Tetragonal Mg4SnPbP4 from first principles

This crystal was modelled from Ca2PbP2 (P-4m2; itself a randomly generated crystal) by replacing Ca by Mg, then replacing 50% of the Pb by Sn in an ordered pattern.

Method
The geometry is from PBE (VASP, 450 eV cutoff) under symmetry constraints. Values from the machine-learned potential MACE-MPA-0 and r2SCAN (VASP) follow a separate relaxation.

Computing times, on virtual CPUs of a shared server
Method | k-points | One run
PBE (VASP) | 6×6×6 | 1.9 min on 1 CPU
r2SCAN (VASP) | 6×6×6 | 3.5 min on 2 CPUs
MACE-MPA-0 | n/a | under 1 s on 1 CPU
One run is the wall time to compute the 10-atom cell from scratch, at fixed geometry with those k-points, plus any analysis of its bands, orbitals and charges, which differs between methods.

A machine-learned potential finds that this structure, once disturbed, distorts and gains at least 34 meV per atom. The density of states is a broadened average over interpolated bands, and can be 20% or more from the value at the Fermi level itself. The formation energy's elemental references include orthorhombic P.

Structure
The crystal is tetragonal (I-42m). Its primitive cell in extended XYZ format, in Å:
10
Lattice="-3.772 3.772 0 -3.772 -3.772 0 3.772 0 7.6927" pbc="T T T"
P -5.703 0 1.616
P -1.84 0 1.616
P 0 1.84 6.077
P 0 -1.84 6.077
Mg -3.772 -1.863 1.036
Mg -3.772 1.863 1.036
Mg 1.909 0 6.656
Mg -1.909 0 6.656
Sn 0 0 3.846
Pb -3.772 0 3.846

Stability
At 0 K, PBE finds it unstable, with imaginary vibration at the zone centre (down to 56i cm⁻¹).

Properties
Property | Method and value
Formation energy (eV/atom) | PBE gives −0.248, MACE-MPA-0 gives −0.279
Volume per atom (Å³) | PBE gives 21.89, MACE-MPA-0 gives 21.79, r2SCAN gives 21.54
Density of states within 0.4 eV of E_F (states/eV per atom) | PBE gives 0.42, r2SCAN gives 0.34

It has no band gap in PBE. Local-orbital BLYP in the program SIESTA disagrees on the volume per atom, giving 23.51 Å³.